Relaxed surfaces of WRe (Fd-3m)

Miller indices refer to the conventional cell with roughly a = 6.3 Å. A slab's termination, or an adsorbate's site, needn't be the most stable one. Unless it was free, the lattice is the bulk crystal's, which may come from another functional.

A (110) slab (14 Re and 14 W atoms), relaxed in r2SCAN with the first 12 atoms held:
28
Lattice="4.4274 0 0 0 6.2613 0 0 0 28.0223" pbc="T T F"
W 3.321 0.783 11.797
Re 1.107 2.348 11.797
Re 3.321 3.913 11.797
W 1.107 5.479 11.797
Re 1.107 0.783 14.011
W 3.321 2.348 14.011
W 1.107 3.913 14.011
Re 3.321 5.479 14.011
W 3.321 0.783 16.225
Re 1.107 2.348 16.225
Re 3.321 3.913 16.225
W 1.107 5.479 16.225
W 3.321 0.79 7.41
W 1.107 5.471 7.41
Re 1.107 2.383 7.47
Re 3.321 3.879 7.47
Re 1.107 0.753 9.533
Re 3.321 5.509 9.533
W 3.321 2.342 9.578
W 1.107 3.919 9.578
W 3.321 2.342 18.444
W 1.107 3.919 18.444
Re 1.107 0.753 18.49
Re 3.321 5.509 18.49
W 3.321 0.79 20.612
Re 1.107 2.383 20.553
Re 3.321 3.879 20.553
W 1.107 5.471 20.612

A (111) slab (8 Re and 8 W atoms), relaxed in r2SCAN with the first 6 atoms held:
16
Lattice="4.4274 0 0 -2.2137 3.8343 0 0 0 28.2962" pbc="T T F"
Re 2.214 0 11.889
Re 2.214 2.556 12.792
W 0 1.278 13.696
W 2.214 0 14.6
Re 2.214 2.556 15.504
Re 0 1.278 16.407
W 2.214 2.556 7.596
Re 0 1.278 8.376
Re 2.214 0 9.085
W 2.214 2.556 10.084
W 0 1.278 10.999
W 2.214 0 17.297
W 2.214 2.556 18.212
Re 0 1.278 19.212
Re 2.214 0 19.92
W 2.214 2.556 20.7

A (331) slab (16 Re and 16 W atoms), relaxed in r2SCAN with the first 12 atoms held:
32
Lattice="4.4274 0 0 2.2137 9.6494 0 0 0 25.8725" pbc="T T F"
Re 3.321 9.395 10.961
W 5.534 7.872 11.32
W 3.321 6.348 11.679
Re 1.107 4.825 12.038
Re 3.321 3.301 12.398
W 1.107 1.778 12.757
W 3.321 0.254 13.116
Re 3.321 8.38 13.475
Re 5.534 6.856 13.834
W 3.321 5.333 14.193
W 1.107 3.809 14.552
Re 3.321 2.285 14.911
W 3.319 5.12 7.561
Re 1.105 3.749 7.951
Re 3.318 2.191 8.21
W 1.106 0.736 8.495
W 5.534 8.842 8.899
Re 3.32 7.268 9.174
Re 5.534 5.889 9.385
W 3.32 4.291 9.909
W 1.106 2.735 10.265
Re 3.319 1.238 10.591
Re 1.108 0.793 15.281
W 5.535 8.946 15.607
W 3.321 7.39 15.964
Re 5.535 5.792 16.487
Re 3.321 4.413 16.699
W 1.108 2.839 16.974
W 3.322 1.295 17.378
Re 3.323 9.49 17.662
Re 5.536 7.932 17.921
W 3.322 6.561 18.312

A (211) slab (18 Re and 18 W atoms), relaxed in r2SCAN with the first 12 atoms held:
36
Lattice="4.4274 0 0 0 10.8449 0 0 0 24.9647" pbc="T T F"
Re 1.107 2.259 11.204
Re 1.107 4.971 11.204
W 1.107 7.682 11.204
W 1.107 10.393 11.204
Re 3.321 1.356 12.482
W 3.321 4.067 12.482
W 3.321 6.778 12.482
Re 3.321 9.489 12.482
W 1.107 0.452 13.76
W 1.107 3.163 13.76
Re 1.107 5.874 13.76
Re 1.107 8.586 13.76
W 3.321 7.828 7.517
W 3.321 10.488 7.525
Re 3.321 2.351 7.641
Re 3.321 5.12 7.619
Re 1.107 1.424 8.563
W 1.107 4.106 8.575
W 1.107 6.864 8.623
Re 1.107 9.609 8.589
W 3.321 0.444 9.943
Re 3.321 8.568 9.91
W 3.321 3.173 9.979
Re 3.321 5.844 9.951
Re 3.321 5.001 15.014
W 3.321 7.672 14.986
W 3.321 10.401 15.021
Re 3.321 2.277 15.055
W 1.107 3.981 16.342
Re 1.107 1.236 16.376
W 1.107 6.739 16.39
Re 1.107 9.421 16.401
Re 3.321 5.725 17.346
Re 3.321 8.494 17.324
W 3.321 0.357 17.44
W 3.321 3.017 17.448
